Relaxed structures from a DFT study of interstitial H in amorphous In-Ga-Zn oxide (In:Ga:Zn = 1:4:1)

They can include metastable forms and reference structures, such as a clean host or a free molecule. Learned potentials proposed many of the starting structures, and made any amorphous part.

A periodic cell (Ga48HIn12O102Zn12, charge -1), relaxed in HSE06:
175
Lattice="12.821 0 0 0 12.821 0 0 0 12.821" pbc="T T T"
O 5.989 5.002 0.143
O 10.835 1.506 0.264
Ga 4.388 1.326 0.361
O 10.603 9.076 0.443
O 12.309 11.139 0.399
O 8.717 3.835 0.548
H 11.804 10.299 0.48
In 3.744 11.206 0.505
O 1.346 4.865 0.609
O 0.256 7.781 0.637
Ga 12.652 1.532 0.685
O 6.108 1.992 0.695
In 4.582 6.477 0.75
O 10.6 6.232 0.801
O 2.774 7.415 0.799
Zn 7.875 7.497 0.893
Ga 6.892 3.649 0.987
Ga 9.38 10.488 1.096
O 7.816 9.431 1.173
O 3.305 2.768 1.294
Ga 7.293 0.655 1.396
O 1.951 10.355 1.424
O 0.785 0.256 1.628
Ga 11.459 7.769 1.61
Ga 9.53 5.058 1.73
O 3.876 0.149 1.756
O 6.028 7.582 1.786
Ga 1.481 8.605 1.856
Zn 10.071 2.153 2.006
O 12.778 2.874 2.059
O 4.634 10.198 2.14
Ga 0.424 11.259 2.101
Ga 6.274 9.399 2.212
Ga 0.547 4.652 2.272
O 8.275 1.778 2.448
O 8.305 6.241 2.441
Zn 2.389 1.118 2.53
O 12.505 9.408 2.493
O 6.733 12.277 2.631
O 6.614 3.929 2.791
O 4.267 5.599 2.812
O 12.462 6.17 2.809
O 10.338 3.934 2.885
Zn 3.563 3.729 3.036
Zn 6.295 5.831 3.004
O 9.716 10.893 3.021
O 11.045 1.011 3.216
O 10.413 8.103 3.202
Zn 5.196 0.52 3.643
O 1.756 4.368 3.598
O 1.804 8.022 3.601
Ga 12.53 1.948 3.658
Ga 7.988 11.418 3.723
Ga 7.53 2.694 3.845
Ga 3.86 10.403 3.84
O 12.346 11.531 3.793
Ga 11.204 9.708 3.917
O 6.984 9.868 3.874
O 3.701 1.963 3.998
O 1.232 1.092 4.234
In 3.371 6.862 4.213
O 2.091 10.908 4.218
In 8.812 7.131 4.259
Ga 10.619 12.398 4.301
Ga 12.05 6.835 4.444
O 4.385 8.713 4.489
Ga 10.362 4.127 4.749
O 6.607 6.663 4.704
O 6.421 1.622 4.768
O 4.597 11.83 4.756
O 8.824 12.61 4.835
O 10.453 6.01 4.916
O 12.041 3.11 5.025
O 8.624 3.51 5.049
Ga 0.792 12.244 5.103
O 12.174 8.496 5.167
In 1.227 9.347 5.263
Zn 1.092 4.384 5.393
In 6.274 8.749 5.515
O 10.542 10.547 5.548
Ga 2.826 1.602 5.599
O 8.353 8.426 5.742
O 11.712 0.289 5.799
O 2.696 5.825 5.894
O 0.055 6.024 6.13
Zn 5.747 2.48 6.347
Ga 6.159 5.825 6.317
O 5.077 4.349 6.403
O 1.946 0.178 6.464
O 2.238 3.166 6.47
O 0.424 10.958 6.485
Ga 4.887 12.073 6.544
Ga 11.493 2.037 6.614
O 4.36 1.108 6.736
O 10.493 4.211 6.697
O 2.429 8.389 6.681
In 8.346 0.403 6.805
O 7.791 5.355 6.893
O 5.145 10.003 6.916
O 6.678 12.103 6.912
O 9.72 1.878 6.997
Ga 8.737 3.532 7.042
O 5.372 7.347 7.009
In 9.812 9.056 7.018
Ga 11.385 11.534 7.04
Ga 3.422 4.508 7.207
Ga 11.294 5.759 7.193
Ga 1.52 6.832 7.233
Ga 4.077 8.567 7.506
O 7.24 2.434 7.619
O 10.033 7.007 7.773
O 9.685 11.978 7.842
O 12.573 2.613 7.923
Ga 1.262 12.347 8.037
O 11.298 9.946 8.194
O 8.257 9.658 8.328
Zn 1.631 2.588 8.399
O 2.49 5.709 8.389
Ga 8.601 5.967 8.42
O 0.418 7.822 8.433
O 12.298 12.63 8.354
In 6.394 10.803 8.559
Zn 4.189 1.102 8.73
O 4.466 11.893 8.653
O 3.587 3.329 8.764
O 12.03 5.29 8.796
O 8.766 4.198 8.939
Ga 0.116 9.555 8.888
O 1.515 10.773 9.002
O 2.188 0.796 9.23
O 3.791 8.828 9.286
Ga 7.233 3.1 9.413
Ga 12.002 3.618 9.521
Ga 9.22 11.274 9.509
O 7.622 6.873 9.662
O 7.541 12.051 9.742
Ga 11.537 0.469 9.87
O 5.589 1.866 9.87
Zn 12.438 6.791 9.901
Ga 7.998 8.64 9.878
O 0.995 3.591 10.032
In 3.309 10.848 10.046
O 11.021 2.177 10.095
Ga 2.062 5.071 10.073
O 6.085 4.426 10.195
O 6.375 9.425 10.192
Ga 4.491 3.352 10.419
O 9.306 9.685 10.668
O 10.316 12.211 10.668
O 8 2.218 10.81
Ga 4.878 8.575 10.782
O 12.502 9.798 10.784
O 1.245 6.471 10.931
O 10.908 7.366 10.877
O 0.079 0.157 11.081
In 6.734 0.511 11.139
Ga 1.848 0.942 11.107
O 10.785 4.501 11.239
Ga 6.675 5.835 11.279
O 3.314 4.556 11.39
Ga 10.864 9.094 11.431
O 3.472 1.988 11.59
O 5.276 7.04 11.6
Ga 0.444 11.275 11.636
In 9.746 2.781 11.666
O 3.977 9.842 11.739
O 2.248 11.895 11.665
Ga 10.08 6.044 11.838
O 8.262 6.462 12.123
O 5.06 12.619 12.229
O 1.061 2.164 12.324
Ga 2.374 3.438 12.649
Zn 9.906 12.389 12.585
O 8.095 0.267 12.68
Ga 1.39 6.574 12.717
